Relaxed structures from a DFT study of CH3NCH2 adsorbed on Mo(110)

They can include metastable forms and reference structures, such as a clean host or a free molecule. Learned potentials proposed many of the starting structures, and made any amorphous part.

A slab (C2H5Mo64N), relaxed in rev-vdW-DF2 with the first 32 atoms held:
72
Lattice="10.9074 0 0 -3.6358 10.2836 0 0 0 22.5" pbc="T T F"
Mo 0 0 6
Mo 2.727 0 6
Mo 5.454 0 6
Mo 8.181 0 6
Mo -0.909 2.571 6
Mo 1.818 2.571 6
Mo 4.545 2.571 6
Mo 7.272 2.571 6
Mo -1.818 5.142 6
Mo 0.909 5.142 6
Mo 3.636 5.142 6
Mo 6.363 5.142 6
Mo -2.727 7.713 6
Mo 0 7.713 6
Mo 2.727 7.713 6
Mo 5.454 7.713 6
Mo 0.909 1.285 8.226
Mo 3.636 1.285 8.226
Mo 6.363 1.285 8.226
Mo 9.089 1.285 8.226
Mo 0 3.856 8.226
Mo 2.727 3.856 8.226
Mo 5.454 3.856 8.226
Mo 8.181 3.856 8.226
Mo -0.909 6.427 8.226
Mo 1.818 6.427 8.226
Mo 4.545 6.427 8.226
Mo 7.272 6.427 8.226
Mo -1.818 8.998 8.226
Mo 0.909 8.998 8.226
Mo 3.636 8.998 8.226
Mo 6.363 8.998 8.226
Mo 1.841 2.585 10.438
Mo 5.431 7.69 10.433
Mo 2.726 0.005 10.466
Mo 5.454 0.001 10.463
Mo 10.902 0.008 10.468
Mo -0.898 2.565 10.477
Mo 4.551 2.568 10.462
Mo 7.284 2.559 10.467
Mo -1.82 5.147 10.45
Mo 0.907 5.148 10.469
Mo 3.635 5.141 10.463
Mo 6.365 5.134 10.46
Mo -0.01 7.723 10.468
Mo 2.719 7.713 10.464
Mo 8.172 7.722 10.464
Mo 4.546 10.28 10.477
Mo 0.93 1.299 12.645
Mo 3.625 1.285 12.602
Mo 6.395 1.274 12.607
Mo 2.74 3.845 12.6
Mo 8.205 3.846 12.605
Mo 0.002 3.906 12.571
Mo 5.45 3.858 12.595
Mo 1.828 6.425 12.601
Mo 4.526 6.423 12.592
Mo 7.289 6.399 12.591
Mo -0.944 6.465 12.602
Mo 6.329 8.93 12.598
Mo 0.897 9.007 12.602
Mo 3.617 9.002 12.606
Mo 9.088 1.317 12.706
Mo -1.847 9.021 12.653
N -0.325 0.965 14.306
C -3.446 9.891 14.34
H 6.613 9.145 14.61
H -2.703 9.716 15.141
H -0.663 2.708 15.44
C -0.378 1.658 15.599
H 0.608 1.624 16.093
H 9.78 1.184 16.256

A slab (C2H5Mo64N), relaxed in rev-vdW-DF2 with the first 32 atoms held:
72
Lattice="10.9074 0 0 -3.6358 10.2836 0 0 0 22.5" pbc="T T F"
Mo 0 0 6
Mo 2.727 0 6
Mo 5.454 0 6
Mo 8.181 0 6
Mo -0.909 2.571 6
Mo 1.818 2.571 6
Mo 4.545 2.571 6
Mo 7.272 2.571 6
Mo -1.818 5.142 6
Mo 0.909 5.142 6
Mo 3.636 5.142 6
Mo 6.363 5.142 6
Mo -2.727 7.713 6
Mo 0 7.713 6
Mo 2.727 7.713 6
Mo 5.454 7.713 6
Mo 0.909 1.285 8.226
Mo 3.636 1.285 8.226
Mo 6.363 1.285 8.226
Mo 9.089 1.285 8.226
Mo 0 3.856 8.226
Mo 2.727 3.856 8.226
Mo 5.454 3.856 8.226
Mo 8.181 3.856 8.226
Mo -0.909 6.427 8.226
Mo 1.818 6.427 8.226
Mo 4.545 6.427 8.226
Mo 7.272 6.427 8.226
Mo -1.818 8.998 8.226
Mo 0.909 8.998 8.226
Mo 3.636 8.998 8.226
Mo 6.363 8.998 8.226
Mo 9.083 5.148 10.447
Mo 2.724 0.008 10.457
Mo 5.448 0.005 10.45
Mo 10.893 0.012 10.481
Mo -0.898 2.57 10.477
Mo 1.833 2.573 10.454
Mo 4.548 2.572 10.459
Mo 7.284 2.564 10.475
Mo 0.905 5.145 10.473
Mo 3.637 5.144 10.465
Mo 6.365 5.137 10.457
Mo -0.001 7.716 10.459
Mo 2.723 7.713 10.473
Mo 5.453 7.697 10.453
Mo 8.178 7.71 10.452
Mo 4.538 10.272 10.459
Mo 3.618 1.29 12.608
Mo 6.364 1.289 12.601
Mo 2.737 3.847 12.6
Mo -0.015 3.911 12.56
Mo 5.442 3.866 12.605
Mo 8.161 3.888 12.603
Mo -0.914 6.441 12.604
Mo 1.829 6.426 12.604
Mo 4.55 6.424 12.597
Mo 7.28 6.426 12.604
Mo -1.798 8.99 12.594
Mo 0.902 9.005 12.607
Mo 3.582 9.014 12.576
Mo 6.398 8.989 12.611
Mo 0.944 1.227 12.677
Mo 9.066 1.309 12.729
N -0.405 1.277 14.367
C 9.738 0.089 14.5
H 6.728 9.42 14.627
H -0.039 3.191 15.195
H 8.978 0.107 15.297
C -0.386 2.192 15.513
H 9.517 2.296 15.957
H 0.313 1.813 16.278

A slab (C2H5Mo64N), relaxed in rev-vdW-DF2 with the first 32 atoms held:
72
Lattice="10.9074 0 0 -3.6358 10.2836 0 0 0 22.5" pbc="T T F"
Mo 0 0 6
Mo 2.727 0 6
Mo 5.454 0 6
Mo 8.181 0 6
Mo -0.909 2.571 6
Mo 1.818 2.571 6
Mo 4.545 2.571 6
Mo 7.272 2.571 6
Mo -1.818 5.142 6
Mo 0.909 5.142 6
Mo 3.636 5.142 6
Mo 6.363 5.142 6
Mo -2.727 7.713 6
Mo 0 7.713 6
Mo 2.727 7.713 6
Mo 5.454 7.713 6
Mo 0.909 1.285 8.226
Mo 3.636 1.285 8.226
Mo 6.363 1.285 8.226
Mo 9.089 1.285 8.226
Mo 0 3.856 8.226
Mo 2.727 3.856 8.226
Mo 5.454 3.856 8.226
Mo 8.181 3.856 8.226
Mo -0.909 6.427 8.226
Mo 1.818 6.427 8.226
Mo 4.545 6.427 8.226
Mo 7.272 6.427 8.226
Mo -1.818 8.998 8.226
Mo 0.909 8.998 8.226
Mo 3.636 8.998 8.226
Mo 6.363 8.998 8.226
Mo 0.014 0.029 10.433
Mo 3.63 5.116 10.438
Mo 2.735 0.001 10.46
Mo 8.185 0.001 10.477
Mo -0.912 2.578 10.464
Mo 1.819 2.572 10.463
Mo 4.55 2.567 10.461
Mo 7.271 2.57 10.463
Mo 0.903 5.142 10.469
Mo 6.358 5.141 10.466
Mo 9.076 5.148 10.468
Mo -0.006 7.713 10.45
Mo 2.736 7.704 10.477
Mo 5.444 7.715 10.468
Mo 8.169 7.718 10.465
Mo 1.833 10.276 10.467
Mo 0.906 1.305 12.592
Mo 3.633 1.288 12.595
Mo 6.384 1.259 12.607
Mo 9.08 1.303 12.606
Mo 0.006 3.848 12.601
Mo 2.742 3.848 12.6
Mo 5.451 3.867 12.602
Mo 8.168 3.865 12.602
Mo -0.956 6.448 12.602
Mo 1.772 6.409 12.571
Mo 4.539 6.403 12.645
Mo -1.785 8.991 12.591
Mo 0.927 8.978 12.605
Mo 6.416 9.053 12.598
Mo 7.24 6.448 12.653
Mo 3.605 8.989 12.706
N 4.435 7.696 14.306
C 5.887 7.665 14.34
H 6.306 8.715 14.611
H 6.3 7.023 15.142
H 2.679 7.428 15.438
C 3.763 7.516 15.598
H 4.128 6.6 16.096
H 3.956 8.382 16.253
